Relaxed structures: amorphous SiO2/HfO2 with an oxide layer of 75% W and 25% Zr

Each slab has the added oxide between SiO2 below and HfO2 above. Learned potentials melted, quenched and relaxed it. DFT then relaxed only its middle, for up to 12 steps.

A slab (Hf24O118Si24W6Zr2), relaxed in r2SCAN:
174
Lattice="10.5 0 0 0 10.5 0 0 0 30" pbc="T T F"
O 4.05 3.231 5.076
O 6.595 4.036 5.148
O 1.349 4.02 5.328
O 7.47 6.649 5.339
O 6.12 1.372 5.485
O 5.039 7.69 5.494
O 3.249 5.728 5.558
Si 5.555 2.891 5.66
O 9.084 4.483 5.747
O 6.96 9.418 5.695
Si 2.902 4.169 5.808
Si 7.578 5.099 5.913
Si 6.583 7.89 5.975
O 8.576 0.774 6.167
Si 0.034 3.964 6.313
Si 3.808 7.034 6.323
Si 7.029 0.372 6.421
O 2.605 8.134 6.432
O 0.008 2.388 6.7
O 0.534 10.145 6.664
Si 9.966 0.881 6.977
O 5.448 2.96 7.267
Si 1.488 8.949 7.318
O 2.979 3.756 7.399
O 6.995 5.216 7.448
O 0.316 5.029 7.504
O 6.71 7.757 7.599
O 4.504 6.445 7.697
O 0.514 7.755 7.874
O 6.599 0.377 8.046
Si 4.164 3.02 8.224
Si 6.077 6.374 8.166
O 2.411 9.719 8.404
O 9.461 0.794 8.507
Si 0.559 6.25 8.515
O 3.743 1.508 8.632
O 2.062 6.074 9.179
Si 2.622 0.589 9.355
O 4.526 3.846 9.518
Si 6.407 0.176 9.636
O 1.408 1.654 9.723
O 6.068 6.036 9.746
O 10.031 6.052 9.765
O 5.321 9.498 9.826
Si 9.24 0.444 10.05
O 7.838 10.202 10.246
O 6.051 1.516 10.497
Si 5.217 4.875 10.528
O 3.232 7.971 10.547
Si 2.693 6.47 10.641
O 9.402 1.954 10.661
O 3.153 0.031 10.778
Si 0.471 2.332 10.891
Si 4.141 9.242 10.919
O 10.358 10.052 10.867
O 0.581 3.921 11.047
Si 0.074 5.467 11.187
O 3.923 5.576 11.218
O 6.205 4.007 11.474
O 1.394 6.318 11.628
Si 6.102 2.407 11.875
O 0.799 1.557 12.307
O 9.414 5.603 12.297
O 4.831 9.044 12.346
Si 0.21 0.016 12.405
O 4.627 2.322 12.571
O 7.238 1.929 12.908
O 1.417 9.638 13.046
O 9.378 0.012 13.286
O 7.863 7.633 13.287
Si 9.049 6.606 13.517
O 2.353 2.959 13.725
Zr 5.967 8.336 13.777
O 2.937 7.233 13.865
O 10.455 7.329 13.931
Si 3.891 2.508 13.982
O 5.698 6.183 14.072
W 1.555 8.185 14.223
O 6.811 10.18 14.246
O 9.485 2.452 14.287
W 8.105 0.972 14.447
W 0.717 2.915 14.653
O 4.496 3.822 14.817
O 4.054 1.241 14.916
O 8.729 5.707 14.871
O 0.633 4.488 15.293
O 4.964 8.773 15.38
W 5.334 5.26 15.536
O 7.034 1.861 15.688
O 8.874 0.158 15.895
O 1.682 8.686 15.852
O 1.095 1.875 16.008
Hf 5.273 0.361 16.225
O 6.687 4.433 16.443
O 6.594 6.945 16.39
O 4.162 6.12 16.531
W 8.369 6.567 16.474
O 9.142 8.155 16.451
O 6.769 9.643 17.064
Hf 4.856 8.008 17.393
O 4.087 9.861 17.431
O 9.227 2.733 17.606
O 5.43 1.866 17.703
Hf 7.303 2.888 17.655
W 8.488 9.794 17.759
O 8.855 5.678 17.856
Hf 0.679 2.111 18.104
O 10.054 0.144 18.203
O 2.303 0.955 18.506
O 2.157 3.426 18.472
O 3.356 7.773 18.774
O 8.49 8.363 18.84
O 5.955 7.474 18.971
O 7.703 0.466 19.065
Hf 3.945 2.042 19.247
O 7.344 3.852 19.432
Zr 2.62 9.641 19.37
O 4.384 4.107 19.537
O 4.478 0.157 19.812
O 0.046 2.213 20.005
O 0.392 4.832 20.133
Hf 2.235 4.233 20.326
O 0.835 9.883 20.308
Hf 9.238 3.941 20.538
Hf 7.417 7.519 20.492
Hf 9.745 0.406 20.594
Hf 4.373 7.391 20.587
O 5.602 2.131 20.721
Hf 6.272 0.261 20.828
Hf 5.822 4.123 20.846
O 2.867 2.444 21.016
O 5.921 6.098 21.046
O 8.404 5.75 21.074
O 3.109 5.849 21.108
O 5.894 8.813 21.051
O 3.167 8.93 21.135
O 8.28 9.448 21.113
O 8.364 2.099 21.192
O 4.488 0.487 22.737
O 9.736 0.487 22.731
O 4.485 3.983 22.738
O 9.735 3.984 22.733
O 4.483 7.481 22.732
O 9.732 7.482 22.726
O 1.958 0.486 22.931
O 7.205 0.482 22.928
O 1.955 3.984 22.932
O 7.204 3.981 22.931
O 1.951 7.484 22.921
O 7.203 7.483 22.92
Hf 3.072 2.236 23.222
Hf 8.32 2.233 23.215
Hf 3.069 5.735 23.216
Hf 8.319 5.733 23.21
Hf 3.069 9.233 23.213
Hf 8.319 9.232 23.208
Hf 0.482 0.482 24.319
Hf 5.733 0.48 24.322
Hf 0.48 3.984 24.321
Hf 5.732 3.982 24.323
Hf 0.48 7.483 24.313
Hf 5.732 7.481 24.316
O 1.625 2.234 24.745
O 4.434 2.236 24.702
O 6.877 2.23 24.742
O 9.683 2.236 24.693
O 1.624 5.736 24.739
O 4.433 5.736 24.693
O 6.877 5.734 24.737
O 9.681 5.739 24.689
O 1.626 9.23 24.738
O 4.435 9.232 24.688
O 6.878 9.229 24.738
O 9.684 9.234 24.683

A slab (Hf24O118Si24W6Zr2), relaxed in r2SCAN:
174
Lattice="10.5 0 0 0 10.5 0 0 0 30" pbc="T T F"
O 5.556 5.339 5.078
O 2.915 6.08 5.105
O 3.831 10.454 5.118
O 4.749 7.971 5.199
O 6.627 9.704 5.222
O 1.243 9.675 5.353
O 7.293 3.114 5.63
Si 4.431 6.442 5.584
O 9.223 9.119 5.62
O 1.045 4.351 5.739
O 0.517 7.113 5.737
Si 5.069 9.499 5.657
Si 2.395 0.167 5.916
O 1.891 1.73 5.971
O 9.864 2.401 6.042
Si 1.555 5.878 5.995
Si 6.113 4.17 6.077
Si 0.204 8.68 6.129
Si 7.862 9.688 6.298
Si 0.844 2.901 6.475
O 4.822 3.277 6.549
Si 8.362 2.306 6.608
O 8.015 0.734 6.787
O 4.457 6.346 7.198
O 5.171 9.845 7.256
O 6.718 4.893 7.415
O 2.683 10.059 7.403
O 7.599 8.615 7.513
O 1.917 5.953 7.576
O 0.293 8.938 7.736
Si 4.509 2.993 8.129
O 8.348 3.036 8.079
O 0.941 3.118 8.089
Si 4.021 10.445 8.238
O 3.85 1.557 8.328
Si 3.371 5.82 8.261
Si 7.117 3.914 8.659
O 3.652 4.265 8.678
O 5.895 2.901 8.955
Si 7.588 8.448 9.122
Si 0.167 8.699 9.317
O 3.674 6.8 9.495
O 6.871 7.07 9.529
Si 0.771 3.413 9.7
O 9.1 8.495 9.68
O 4.142 9.975 9.759
O 1.013 7.45 9.876
O 6.713 9.561 9.932
O 0.702 10.084 9.94
O 7.424 4.662 10.035
O 1.505 4.808 10.121
O 9.747 3.654 10.234
O 1.284 2.074 10.538
Si 6.891 6.006 10.755
Si 5.327 9.567 10.771
Si 1.302 6.224 10.917
Si 0.399 0.761 10.979
O 9.356 1.288 10.972
Si 4.12 6.801 11.054
O 5.359 5.769 11.272
Si 9.112 2.84 11.498
O 4.793 8.229 11.475
O 2.691 6.499 11.766
O 7.455 2.591 11.851
O 0.04 6.129 11.872
O 7.895 6.455 11.909
O 5.653 0.17 11.953
O 0.477 0.087 12.46
Si 9.29 6.716 12.731
O 9.489 8.346 12.749
W 6.991 1.104 12.819
O 9.689 3.324 12.88
Si 9.875 9.778 13.338
O 8.432 0.131 13.356
O 9.289 5.977 14.117
O 6.281 1.665 14.22
O 2.823 9.935 14.297
O 4.215 3.576 14.669
Zr 9.81 4.098 14.848
O 10.484 9.633 14.819
O 0.209 2.316 15.327
W 1.713 9.588 15.534
O 8.144 3.639 15.75
O 7.533 8.833 15.944
O 2.061 7.936 16.084
O 0.622 4.981 16.167
W 3.944 4.005 16.299
O 3.368 5.676 16.335
O 1.84 0.343 16.805
O 7.737 6.085 16.793
Hf 0.755 2.127 17.129
O 2.631 3.032 17.082
W 7.219 7.748 17.233
O 5.483 3.917 17.318
Hf 1.527 6.303 17.288
O 5.466 7.623 17.537
Hf 7.784 4.203 17.575
O 4.475 10.403 17.596
O 10.421 7.335 17.66
O 9.689 3.287 17.937
O 10.041 0.547 18.026
O 7.983 8.246 18.839
O 6.687 0.741 19.01
O 2.806 7.905 18.971
O 7.026 3.153 19.144
W 4.989 0.241 19.175
O 3.603 5.345 19.164
O 8.839 5.401 19.259
O 0.939 5.465 19.266
O 1.195 1.953 19.37
O 6.163 5.624 19.351
O 4.253 1.993 19.478
Hf 4.667 7.11 19.479
Hf 5.02 3.89 19.576
Hf 10.019 7.163 19.574
O 0.504 9.074 19.614
W 10.305 0.32 19.769
O 5.435 8.99 19.791
Hf 10.079 3.787 19.888
O 9.346 1.894 20.278
O 3.401 10.485 20.523
O 8.839 10.106 20.589
Hf 2.261 8.731 20.748
Zr 7.406 2.03 20.833
Hf 2.545 1.916 20.889
Hf 2.315 5.433 20.883
Hf 7.507 5.548 20.918
Hf 7.219 8.892 20.878
O 3.484 3.732 21.058
O 8.616 7.279 21.09
O 3.488 7.131 21.228
O 1.012 0.351 21.327
O 0.997 3.754 21.348
O 8.657 3.904 21.302
O 0.887 7.124 21.26
O 6.102 7.167 21.341
O 6.279 0.293 21.413
O 6.094 3.711 21.351
O 2.077 1.97 23.005
O 7.327 1.97 23.003
O 2.079 5.471 23.007
O 7.328 5.472 23.004
O 2.081 8.965 23.009
O 7.329 8.968 23.005
O 4.801 1.978 23.198
O 10.05 1.969 23.197
O 4.799 5.481 23.2
O 10.051 5.473 23.201
O 4.801 8.976 23.2
O 10.053 8.97 23.2
Hf 0.666 0.221 23.487
Hf 5.916 0.226 23.486
Hf 0.666 3.721 23.487
Hf 5.916 3.729 23.486
Hf 0.67 7.222 23.492
Hf 5.918 7.227 23.489
Hf 3.33 1.976 24.588
Hf 8.578 1.969 24.587
Hf 3.33 5.477 24.592
Hf 8.581 5.471 24.59
Hf 3.333 8.974 24.593
Hf 8.582 8.97 24.59
O 2.035 0.226 24.962
O 4.476 0.228 25.011
O 7.283 0.224 24.961
O 9.726 0.22 25.011
O 2.034 3.727 24.962
O 4.477 3.728 25.013
O 7.284 3.725 24.961
O 9.726 3.719 25.01
O 2.039 7.221 24.968
O 4.482 7.229 25.019
O 7.289 7.222 24.963
O 9.731 7.222 25.017

A slab (Hf24O118Si24W6Zr2), relaxed in r2SCAN:
174
Lattice="10.5 0 0 0 10.5 0 0 0 30" pbc="T T F"
O 7.792 6.409 5.168
O 9.318 0.576 5.281
O 6.5 4.325 5.321
O 5.131 6.697 5.276
O 0.735 9.336 5.305
O 4.4 3.028 5.358
O 9.634 3.344 5.452
O 1.735 3.892 5.543
O 7.236 1.981 5.606
O 2.828 7.731 5.565
Si 6.416 5.857 5.742
O 10.344 5.91 5.659
Si 8.843 1.992 5.942
Si 5.953 2.95 5.923
O 9.013 8.357 5.921
Si 9.833 9.723 6.018
Si 0.259 4.372 6.062
Si 9.035 6.769 6.123
Si 2.049 9.017 6.163
Si 3.193 3.701 6.271
O 2.794 10.474 6.27
Si 3.943 6.858 6.378
O 3.531 5.275 6.752
O 3.059 2.506 7.393
O 6.294 5.914 7.372
O 9.304 1.963 7.511
O 5.747 2.725 7.512
Si 2.815 0.906 7.623
O 4.352 7.884 7.615
O 1.593 8.544 7.645
O 9.842 10.011 7.618
O 0.318 4.396 7.69
O 8.743 6.346 7.696
Si 10.226 0.905 8.345
O 1.346 0.961 8.314
O 3.918 0.04 8.508
Si 7.461 5.685 8.474
O 7.516 4.09 8.791
Si 4.323 8.993 8.842
Si 6.6 2.703 8.863
O 7.149 1.165 9.092
O 1.538 6.342 9.079
Si 1.669 7.957 9.145
Si 0.643 4.99 9.191
O 5.782 9.263 9.511
O 6.892 6.388 9.823
O 3.115 8.392 9.78
O 9.851 1.238 9.864
O 8.345 9.433 9.889
O 5.485 2.831 9.986
O 9.766 5.404 9.986
O 0.438 8.6 9.959
Si 6.967 10.287 9.98
O 1.442 3.947 10.175
Si 9.599 8.945 10.795
Si 6.495 5.947 11.354
Si 9.318 5.989 11.442
O 6.766 0.229 11.538
Si 10.026 1.206 11.468
O 3.49 2.828 11.538
Si 5.047 3.269 11.45
O 5.295 4.867 11.524
O 9.126 7.593 11.523
Si 1.915 3.219 11.565
O 0.914 1.958 11.831
O 7.915 5.321 11.89
O 9.995 10.122 11.855
O 8.719 1.912 12.152
O 6.009 7.207 12.227
O 0.015 5.675 12.45
O 6.053 2.551 12.508
Si 7.216 1.419 12.564
O 1.865 4.135 12.907
W 0.998 5.378 14.019
O 7.242 0.844 14.099
Zr 6.028 7.556 14.167
O 5.123 9.479 14.268
O 2.353 6.355 14.368
O 7.056 5.88 14.668
O 7.854 8.531 14.675
O 10.231 6.66 14.754
O 0.289 9.162 14.976
O 7.982 3.418 15.051
W 5.844 0.302 15.236
O 4.745 1.583 15.332
O 0.569 4.096 15.266
O 2.216 0.6 15.488
O 4.798 7.05 15.583
W 9.256 7.985 15.646
W 7.661 4.796 16.012
O 10.351 1.421 16.138
W 1.083 10.153 16.312
O 8.501 6.692 16.607
W 0.216 3.008 16.837
O 6.094 10.116 16.877
O 6.241 4.396 16.967
O 2.268 8.858 16.978
O 9.499 9.159 17.03
O 9.283 4.314 17.113
Zr 3.543 7.118 17.052
O 2.236 5.749 17.201
O 1.888 3.09 17.36
O 0.858 0.166 18.183
O 10.281 2.651 18.641
O 4.342 5.808 18.618
O 4.123 8.315 18.73
Hf 2.58 4.603 18.849
O 4.073 0.326 18.892
O 7.69 0.359 18.893
O 4.179 3.238 18.922
O 7.579 5.649 18.927
O 7.569 8.389 18.897
O 7.535 3.121 19.023
O 0.604 8.285 19.118
Hf 5.934 9.81 19.067
Hf 5.905 4.413 19.212
O 0.573 5.175 19.153
Hf 9.304 9.527 19.153
Hf 2.404 9.598 19.176
Hf 9.183 4.456 19.311
Hf 4.063 1.81 20.347
Hf 7.649 1.726 20.414
Hf 0.6 1.875 20.445
Hf 4.205 7.08 20.427
Hf 7.568 7.067 20.421
O 2.192 0.642 20.505
O 9.553 0.592 20.487
O 2.521 5.932 20.456
Hf 0.633 6.838 20.459
O 5.859 0.697 20.567
O 2.245 3.193 20.677
O 5.826 5.878 20.704
O 9.298 5.934 20.739
O 5.813 8.492 20.797
O 5.811 3.174 20.89
O 9.362 3.167 20.927
O 9.238 8.443 20.875
O 2.503 8.453 20.865
O 0.59 2.048 22.531
O 4.088 2.049 22.531
O 7.589 2.05 22.533
O 0.59 7.3 22.523
O 4.091 7.301 22.523
O 7.592 7.301 22.525
O 0.591 4.575 22.721
O 4.087 4.575 22.718
O 7.589 4.577 22.721
O 0.59 9.827 22.721
O 4.095 9.828 22.72
O 7.593 9.829 22.717
Hf 2.338 3.458 23.013
Hf 5.838 3.461 23.01
Hf 9.339 3.46 23.012
Hf 2.342 8.712 23.004
Hf 5.843 8.712 23.004
Hf 9.341 8.711 23.006
Hf 0.591 0.795 24.115
Hf 4.093 0.795 24.114
Hf 7.592 0.796 24.114
Hf 0.592 6.048 24.108
Hf 4.089 6.048 24.106
Hf 7.59 6.048 24.108
O 2.338 2.088 24.489
O 5.836 2.093 24.487
O 9.342 2.091 24.487
O 2.341 4.898 24.538
O 5.838 4.902 24.532
O 9.339 4.9 24.536
O 2.339 7.341 24.476
O 5.84 7.343 24.478
O 9.343 7.341 24.48
O 2.343 10.146 24.534
O 5.845 10.149 24.536
O 9.339 10.147 24.539

A slab (Hf24O118Si24W6Zr2), relaxed in r2SCAN:
174
Lattice="10.5 0 0 0 10.5 0 0 0 31" pbc="T T F"
O 3.676 7.601 5.491
O 3.082 10.198 5.624
O 5.307 5.463 5.706
O 2.122 2.226 5.787
O 2.661 4.949 5.781
O 0.123 4.007 5.982
O 5.762 9.239 5.997
Si 3.829 6.07 6.088
O 0.396 0.261 6.215
O 7.866 4.524 6.24
O 7.292 7.121 6.231
Si 4.127 9.036 6.17
O 8.884 2.026 6.34
Si 1.704 3.715 6.344
O 8.358 9.813 6.294
Si 1.979 0.696 6.363
Si 6.698 5.622 6.587
Si 9.169 3.607 6.665
Si 7.172 8.71 6.663
Si 9.377 0.523 6.793
O 3.804 6.419 7.671
O 4.008 9.13 7.786
O 1.901 3.538 7.947
O 2.336 0.606 7.958
O 6.119 5.39 8.139
O 9.402 3.874 8.25
O 7.287 8.563 8.297
O 9.405 0.626 8.42
O 8.967 6.445 8.534
Si 3.455 10.267 8.782
Si 4.685 5.792 8.862
Si 9.754 5.168 9.155
O 0.86 5.498 9.207
Si 8.414 7.812 9.208
O 4.608 0.813 9.305
Si 2.032 4.362 9.316
O 9.747 8.758 9.304
O 3.591 4.795 9.533
Si 9.408 10.269 9.79
O 5.039 6.898 9.974
O 2.757 9.479 9.993
O 1.631 3.473 10.587
O 0.003 0.488 10.721
O 9.235 4.87 10.668
O 8.001 7.473 10.734
O 8.011 10.01 10.673
Si 4.836 1.298 10.875
O 4.366 2.851 11.084
O 6.363 1.38 11.423
Si 4.885 7.091 11.574
Si 7.507 8.739 11.631
Si 3.034 9.432 11.588
O 4.077 0.181 11.802
O 3.539 7.928 11.972
O 6.011 8.206 11.998
O 4.928 5.536 12.149
Si 0.651 0.482 12.205
Si 1.594 3.369 12.199
Si 9.189 4.359 12.192
O 8.253 3.042 12.292
Si 4.508 3.936 12.329
O 1.625 9.695 12.335
O 1.53 1.793 12.51
Si 6.941 2.187 12.716
O 0.213 4.087 12.709
O 2.958 3.978 12.862
O 8.145 9.058 13.08
O 5.74 3.232 13.199
O 8.464 5.471 13.185
O 9.953 0.481 13.256
O 7.445 1.066 13.804
Si 8.602 10.401 13.901
O 3.258 10.141 14.524
W 8.118 5.903 14.988
O 1.447 8.154 15.243
O 9.046 9.9 15.361
O 6.555 6.591 15.505
O 9.373 7.061 15.504
O 4.178 7.612 15.543
O 2.792 4.308 15.784
W 2.999 9.051 15.79
O 8.357 4.492 15.899
Hf 10.319 8.709 16.291
O 4.55 2.165 16.761
O 1.42 2.127 16.906
W 2.959 3.116 16.986
O 1.543 9.786 16.965
W 5.025 6.878 17.108
O 4.155 9.818 17.098
O 5.077 5.188 17.286
O 7.037 10.436 17.389
O 10.26 7.458 17.98
O 9.691 9.98 17.982
Hf 5.008 0.783 18.085
O 3.568 7.359 18.128
O 6.325 7.609 18.14
Zr 1.05 0.672 18.338
O 9.618 1.88 18.394
W 8.221 0.494 18.579
O 3.012 3.933 18.567
O 6.893 1.894 18.726
O 2.993 1.288 18.77
O 10.089 4.807 18.895
W 10.148 6.464 19.431
O 1.445 6.55 19.942
O 1.769 9.364 19.878
O 7.743 9.675 19.864
O 8.381 6.806 19.983
O 4.981 1.34 20.143
O 4.826 9.194 20.093
Hf 9.968 2.976 20.165
O 4.877 6.619 20.2
Hf 3.151 7.812 20.171
Zr 6.493 7.798 20.25
O 8.129 3.963 20.28
O 0.685 1.23 20.383
Hf 3.212 2.706 20.356
O 1.374 3.703 20.44
O 4.941 3.816 20.39
O 8.563 1.433 20.634
Hf 6.608 2.584 20.692
O 10.142 6.215 21.51
Hf 1.422 10.291 21.614
O 3.031 1.124 21.739
Hf 4.757 10.464 21.704
Hf 1.455 5.204 21.77
Hf 4.854 5.295 21.763
Hf 8.295 5.27 21.786
O 3.064 6.419 21.826
Hf 8.169 10.348 21.817
O 6.645 6.419 21.869
O 6.506 1.104 22.1
O 6.591 9.042 22.124
O 3.108 9.067 22.142
O 10.034 9.517 22.133
O 9.963 3.759 22.195
O 3.147 3.895 22.222
O 6.602 3.913 22.302
O 1.324 5.033 23.87
O 4.826 5.036 23.871
O 8.315 5.034 23.873
O 1.322 10.281 23.865
O 4.822 10.284 23.86
O 8.313 10.283 23.862
O 1.326 2.504 24.058
O 4.823 2.507 24.064
O 8.321 2.507 24.061
O 1.325 7.754 24.061
O 4.828 7.753 24.064
O 8.324 7.753 24.061
Hf 3.077 8.868 24.345
Hf 6.574 8.87 24.345
Hf 10.074 8.869 24.346
Hf 3.075 3.62 24.352
Hf 6.572 3.624 24.355
Hf 10.075 3.621 24.35
Hf 1.324 1.031 25.448
Hf 4.823 1.03 25.448
Hf 8.32 1.033 25.447
Hf 1.325 6.284 25.453
Hf 4.826 6.283 25.458
Hf 8.324 6.284 25.457
O 3.075 4.986 25.827
O 6.572 4.987 25.835
O 10.075 4.987 25.825
O 3.076 10.234 25.818
O 6.569 10.237 25.819
O 10.067 10.236 25.818
O 3.072 2.176 25.877
O 6.572 2.179 25.878
O 10.075 2.177 25.87
O 3.075 7.428 25.875
O 6.577 7.432 25.88
O 10.075 7.429 25.876

A slab (Hf24O118Si24W6Zr2), relaxed in r2SCAN:
174
Lattice="10.5 0 0 0 10.5 0 0 0 30" pbc="T T F"
O 2.317 4.683 5.029
O 4.77 3.497 5.223
O 10.159 4.002 5.192
O 4.715 6.122 5.3
O 7.372 3.883 5.581
Si 3.841 4.795 5.622
O 1.594 2.268 5.803
Si 1.159 3.825 5.818
O 6.919 7.622 5.833
O 6.469 1.469 6.055
Si 6.066 3.047 6.106
Si 8.874 3.632 6.143
O 2.811 0.039 6.175
O 8.157 9.908 6.176
Si 5.41 7.195 6.31
O 8.982 2.022 6.437
O 4.389 8.449 6.378
O 9.612 7.793 6.59
Si 7.846 0.887 6.732
Si 8.081 8.376 6.717
Si 2.26 1.358 6.952
Si 3.17 9.232 7.069
O 3.602 4.779 7.221
O 1.856 8.238 7.235
O 1.033 4.197 7.404
O 8.996 4.578 7.466
O 5.712 3.369 7.678
Si 0.318 7.854 7.711
O 3.384 2.216 7.764
O 5.585 6.609 7.825
O 1.217 0.791 8.054
Si 4.162 3.597 8.163
O 7.768 0.681 8.318
Si 10.361 4.846 8.318
O 7.567 8.204 8.277
O 3.718 9.927 8.445
O 0.245 6.421 8.484
O 10.392 9.069 8.687
Si 6.624 7.049 8.987
Si 0.569 10.418 9.223
O 7.307 5.619 9.385
O 7.658 2.913 9.552
O 5.621 0.935 9.73
Si 7.201 1.335 9.685
O 4.063 4.061 9.706
Si 4.174 0.167 9.819
O 10.464 4.123 9.758
O 10.075 0.991 9.853
Si 7.378 4.307 10.313
O 5.979 7.621 10.345
O 1.419 9.752 10.435
O 3.215 1.3 10.567
O 4.122 9.413 10.809
O 7.907 0.852 11.091
Si 4.602 4.302 11.238
O 6.161 3.93 11.266
Si 10.092 4.082 11.338
Si 9.509 1.083 11.354
O 8.568 4.738 11.36
O 4.592 5.856 11.696
O 9.908 2.568 11.881
Si 5.659 7.115 11.89
O 10.318 7.958 11.927
Si 0.793 9.239 11.854
Si 3.34 1.691 12.159
O 3.894 3.215 12.211
O 0.285 5.173 12.268
O 10.249 10.471 12.27
Si 3.798 9.377 12.385
O 7.138 6.842 12.517
Zr 9.138 6.478 12.74
O 2.198 9.094 12.726
O 4.828 8.196 12.825
O 4.122 0.427 12.868
O 1.964 1.781 13.055
O 9.101 5.203 14.306
O 4.903 4.965 14.502
O 0.495 3.499 14.559
O 10.291 7.244 14.556
O 0.362 0.375 14.796
W 1.285 1.878 14.82
O 2.071 5.749 14.805
W 0.315 5.37 15.074
O 8.406 9.852 15.385
O 2.995 1.632 15.492
Zr 10.312 8.99 15.559
W 3.962 5.464 15.82
O 3.931 7.304 15.851
O 1.67 8.636 16.241
O 2.841 4.09 16.451
O 0.926 2.171 16.684
O 4.192 9.966 16.684
O 0.176 5.286 16.796
O 6.686 1.091 17.043
W 3.307 8.595 17.139
W 7.872 10.276 17.07
W 2.924 2.405 17.287
O 5.035 5.227 17.273
O 6.757 8.886 17.438
O 9.712 8.918 17.423
O 9.262 0.962 17.615
O 4.626 2.39 17.615
O 2.376 1.124 18.471
O 4.294 7.673 18.451
O 2.317 9.25 18.64
Hf 0.229 1.702 18.717
O 2.055 3.552 18.778
O 7.167 3.46 18.886
O 9.844 3.512 18.875
O 9.639 6.71 18.931
O 1.717 6.78 18.913
Hf 6.119 1.652 19.077
Hf 0.352 8.41 19.11
Hf 5.83 4.976 19.218
Hf 0.414 5.166 19.245
O 6.734 6.806 19.217
O 7.476 10.387 19.174
Hf 5.897 8.771 19.392
O 4.788 0.17 19.503
O 0.161 10.384 19.601
O 4.873 3.035 19.981
O 4.202 5.394 20.309
Hf 3.071 7.041 20.442
Hf 2.941 10.293 20.359
Hf 8.463 3.419 20.516
Hf 8.322 6.813 20.527
O 9.679 1.783 20.631
Hf 3.073 3.515 20.583
O 9.522 8.504 20.669
O 4.273 8.616 20.749
Hf 8.804 10.442 20.689
O 9.573 5.129 20.824
O 7.12 1.672 20.949
O 1.738 5.12 20.945
O 2.177 1.662 20.964
O 7.017 5.04 20.991
O 1.71 8.614 20.978
O 7.059 8.618 21.028
O 2.973 3.387 22.643
O 8.224 3.384 22.646
O 2.969 6.894 22.641
O 8.221 6.883 22.645
O 2.975 10.385 22.639
O 8.226 10.378 22.647
O 0.448 3.387 22.835
O 5.7 3.385 22.84
O 0.444 6.887 22.835
O 5.696 6.885 22.837
O 0.449 10.386 22.834
O 5.701 10.385 22.84
Hf 1.566 1.636 23.124
Hf 6.816 1.634 23.133
Hf 1.562 5.139 23.126
Hf 6.812 5.137 23.131
Hf 1.565 8.637 23.123
Hf 6.814 8.635 23.13
Hf 4.228 3.384 24.227
Hf 9.48 3.384 24.228
Hf 4.225 6.886 24.226
Hf 9.478 6.885 24.227
Hf 4.228 10.384 24.225
Hf 9.483 10.382 24.226
O 0.129 1.634 24.648
O 2.937 1.637 24.596
O 8.189 1.637 24.602
O 2.933 5.14 24.596
O 8.187 5.137 24.601
O 0.129 8.635 24.65
O 2.936 8.641 24.597
O 8.187 8.634 24.603
O 5.377 1.634 24.653
O 0.127 5.136 24.65
O 5.374 5.136 24.653
O 5.376 8.633 24.653
